Relaxed structures: C2/c Y2MoO6(100) on Pbca PdS2(001)

1 cell of Y2MoO6(100) on 2 of PdS2(001), with [001] along [100]; the film is strained by +2.7% and +1.2% in the plane and −1.2% along its normal. The learned potential PET-MAD placed the film on the substrate, for up to three pairs of terminations. DFT then relaxed up to 6 Å on each side of the interface, with the rest of the substrate held and the rest of the film rigid, and the same atoms of each slab alone.

The interface (12 Mo, 72 O, 24 Pd, 48 S and 24 Y atoms), relaxed in r2SCAN+rVV10:
180
Lattice="5.4799 0 0 0 11.1177 0 0 0 60.48" pbc="T T F"
S 3.313 2.149 7.865
S 4.91 4.926 7.865
S 3.313 7.708 7.865
S 4.91 10.484 7.865
Pd 5.473 2.764 8.514
Pd 2.749 5.544 8.511
Pd 5.473 8.323 8.514
Pd 2.749 11.103 8.511
S 0.579 0.596 9.098
S 2.164 3.379 9.097
S 0.579 6.155 9.098
S 2.164 8.937 9.097
S 3.317 0.614 11.607
S 4.904 3.392 11.608
S 3.317 6.173 11.607
S 4.904 8.951 11.608
Pd 0 0 12.214
Pd 2.74 2.779 12.214
Pd 0 5.559 12.214
Pd 2.74 8.338 12.214
S 0.574 2.168 12.831
S 2.166 4.947 12.831
S 0.574 7.726 12.831
S 2.166 10.506 12.831
S 3.314 2.168 15.369
S 4.906 4.947 15.369
S 3.314 7.726 15.369
S 4.906 10.506 15.369
Pd 2.74 0 15.986
Pd 0 2.779 15.986
Pd 2.74 5.559 15.986
Pd 0 8.338 15.986
S 0.574 0.612 16.603
S 2.166 3.391 16.603
S 0.574 6.171 16.603
S 2.166 8.95 16.603
S 3.314 0.612 19.14
S 4.906 3.391 19.14
S 3.314 6.171 19.14
S 4.906 8.95 19.14
Pd 0 0 19.757
Pd 2.74 2.779 19.757
Pd 0 5.559 19.757
Pd 2.74 8.338 19.757
S 0.574 2.168 20.374
S 2.166 4.947 20.374
S 0.574 7.726 20.374
S 2.166 10.506 20.374
S 3.314 2.168 22.911
S 4.906 4.947 22.911
S 3.314 7.726 22.911
S 4.906 10.506 22.911
Pd 2.74 0.002 23.533
Pd 5.477 2.78 23.535
Pd 2.741 5.561 23.527
Pd 0.001 8.34 23.526
S 2.162 3.398 24.134
S 0.575 6.177 24.149
S 0.575 0.612 24.151
S 2.165 8.95 24.16
S 4.888 3.393 26.473
S 3.326 0.508 26.689
S 3.267 6.185 26.691
S 4.878 8.887 26.887
Pd 2.73 2.723 27.055
Pd 5.449 5.506 27.266
Pd 0.008 11.075 27.315
Pd 2.709 8.306 27.489
S 0.575 2.163 27.671
S 2.123 4.84 27.782
S 0.548 7.628 28.112
S 2.178 10.51 28.071
O 3.99 4.404 30.074
O 4.913 1.269 30.164
O 1.216 3.348 30.161
O 2.276 6.52 30.169
Mo 0.43 2.3 31.245
Mo 3.241 5.425 31.208
Y 0.796 7.946 31.266
Y 3.509 10.91 31.258
O 4.651 6.363 31.943
O 1.842 1.345 31.961
O 4.73 9.279 32.082
O 1.991 9.584 32.107
O 2.471 4.304 32.436
O 5.177 3.447 32.467
O 4.558 0.882 32.712
O 1.848 6.866 32.719
Y 3.345 2.447 33.647
Y 0.622 5.314 33.642
Y 0.63 10.652 33.647
Y 3.373 8.222 33.653
O 2.059 0.927 34.747
O 4.809 6.827 34.74
O 1.521 3.521 34.864
O 4.258 4.231 34.873
O 1.935 9.231 35.024
O 4.676 9.645 35.022
O 4.945 1.45 35.283
O 2.206 6.306 35.287
Mo 0.871 2.304 36
Mo 3.609 5.448 36.005
Y 0.434 8.162 36.231
Y 3.171 10.711 36.23
O 2.125 1.635 37.155
O 4.863 6.12 37.153
O 0.033 3.286 37.253
O 2.77 4.465 37.254
O 4.071 8.837 37.685
O 1.335 10.032 37.683
O 4.719 0.565 37.788
O 1.976 7.192 37.782
Y 3.671 2.604 38.709
Y 0.93 5.151 38.708
Mo 3.231 7.86 38.94
Mo 0.495 11.011 38.935
O 1.905 0.73 39.702
O 4.644 7.026 39.702
O 2.17 3.655 39.886
O 4.911 4.103 39.884
O 2.584 9.057 40.093
O 5.325 9.818 40.092
O 4.761 1.285 40.188
O 2.026 6.474 40.184
Y 0.743 2.682 41.298
Y 3.48 5.071 41.294
Y 0.74 7.926 41.297
Y 3.481 10.95 41.295
O 2.202 1.286 42.405
O 4.935 6.473 42.407
O 4.378 9.057 42.499
O 1.638 9.818 42.498
O 4.791 3.654 42.708
O 2.05 4.104 42.707
O 5.059 0.727 42.894
O 2.314 7.031 42.89
Mo 3.729 7.863 43.653
Mo 0.987 11.007 43.658
Y 3.292 2.603 43.884
Y 0.549 5.152 43.883
O 2.241 0.561 44.806
O 4.983 7.194 44.808
O 2.891 8.845 44.906
O 0.148 10.024 44.907
O 1.449 3.279 45.339
O 4.192 4.473 45.337
O 4.834 1.633 45.435
O 2.097 6.124 45.441
Y 1.049 8.163 46.362
Y 3.788 10.71 46.361
Mo 0.609 2.301 46.593
Mo 3.353 5.452 46.588
O 2.022 1.467 47.355
O 4.762 6.289 47.356
O 5.029 9.236 47.561
O 2.289 9.64 47.56
O 5.451 3.52 47.737
O 2.711 4.237 47.735
O 4.896 0.932 47.854
O 2.153 6.828 47.858
Y 3.61 8.208 48.932
Y 0.87 10.666 48.931
Y 3.631 2.476 48.984
Y 0.893 5.284 48.986
O 2.429 0.881 49.853
O 5.165 6.875 49.855
O 1.811 3.446 50.24
O 4.55 4.312 50.239
O 2.264 9.279 50.488
O 5.005 9.595 50.482
O 5.121 1.381 50.684
O 2.379 6.373 50.688
Y 0.723 7.932 51.279
Y 3.462 10.942 51.28
Mo 1.044 2.309 51.468
Mo 3.787 5.449 51.469
O 2.038 1.195 52.465
O 4.777 6.564 52.466
O 0.286 3.296 52.605
O 3.028 4.461 52.604

The strained slab of C2/c Y2MoO6(100) alone (12 Mo, 72 O and 24 Y atoms), relaxed in r2SCAN+rVV10:
108
Lattice="5.4799 0 0 0 11.1177 0 0 0 35.84" pbc="T T F"
O 1.166 3.303 6.668
O 3.907 4.449 6.662
O 4.928 1.181 6.812
O 2.186 6.57 6.811
Mo 0.432 2.302 7.809
Mo 3.174 5.449 7.805
Y 0.778 7.936 7.991
Y 3.518 10.936 7.991
O 1.853 1.385 8.579
O 4.592 6.368 8.574
O 4.718 9.285 8.784
O 1.978 9.588 8.782
O 5.144 3.446 9.027
O 2.406 4.309 9.026
O 4.552 0.89 9.416
O 1.807 6.868 9.419
Y 3.313 2.478 10.266
Y 0.573 5.277 10.268
Y 3.362 8.209 10.332
Y 0.621 10.659 10.331
O 2.068 0.937 11.394
O 4.808 6.814 11.394
O 1.496 3.522 11.504
O 4.236 4.227 11.508
O 1.929 9.236 11.691
O 4.669 9.634 11.692
O 4.951 1.434 11.956
O 2.211 6.313 11.956
Mo 0.866 2.301 12.658
Mo 3.604 5.445 12.663
Y 0.429 8.159 12.889
Y 3.167 10.708 12.888
O 2.121 1.632 13.813
O 4.858 6.118 13.812
O 0.028 3.284 13.911
O 2.765 4.462 13.912
O 4.066 8.835 14.344
O 1.33 10.029 14.341
O 4.715 0.562 14.446
O 1.971 7.189 14.44
Y 3.666 2.601 15.367
Y 0.925 5.149 15.366
Mo 3.226 7.857 15.598
Mo 0.491 11.008 15.593
O 1.9 0.727 16.36
O 4.64 7.023 16.36
O 2.166 3.652 16.544
O 4.906 4.1 16.542
O 5.32 9.816 16.75
O 4.756 1.282 16.846
O 2.021 6.471 16.843
O 2.579 9.054 16.751
Y 0.738 2.68 17.956
Y 3.475 5.068 17.953
Y 0.735 7.923 17.955
Y 3.476 10.947 17.953
O 2.197 1.283 19.064
O 4.93 6.47 19.066
O 4.373 9.055 19.157
O 1.633 9.815 19.156
O 4.786 3.651 19.366
O 2.045 4.101 19.365
O 2.309 7.028 19.549
O 5.054 0.724 19.552
Mo 3.724 7.86 20.311
Mo 0.982 11.004 20.317
Y 3.287 2.6 20.543
Y 0.544 5.149 20.541
O 2.236 0.559 21.465
O 4.979 7.191 21.466
O 2.886 8.842 21.564
O 0.143 10.021 21.565
O 1.444 3.276 21.997
O 4.188 4.471 21.995
O 4.829 1.63 22.093
O 2.092 6.121 22.099
Y 1.044 8.16 23.02
Y 3.783 10.707 23.019
Mo 3.348 5.449 23.246
Mo 0.604 2.298 23.251
O 2.018 1.465 24.013
O 4.758 6.286 24.014
O 5.024 9.233 24.219
O 2.284 9.637 24.218
O 5.446 3.518 24.395
O 2.707 4.234 24.393
O 4.891 0.929 24.512
O 2.148 6.825 24.516
Y 3.626 2.473 25.642
Y 0.888 5.281 25.644
Y 3.606 8.206 25.59
Y 0.865 10.664 25.589
O 2.424 0.878 26.511
O 5.16 6.872 26.513
O 1.806 3.443 26.898
O 4.546 4.309 26.897
O 2.26 9.276 27.146
O 5 9.593 27.14
O 5.116 1.378 27.342
O 2.374 6.37 27.346
Y 0.718 7.929 27.938
Y 3.458 10.939 27.938
Mo 1.039 2.306 28.126
Mo 3.782 5.446 28.128
O 2.033 1.192 29.123
O 4.773 6.562 29.124
O 0.281 3.294 29.263
O 3.023 4.458 29.262
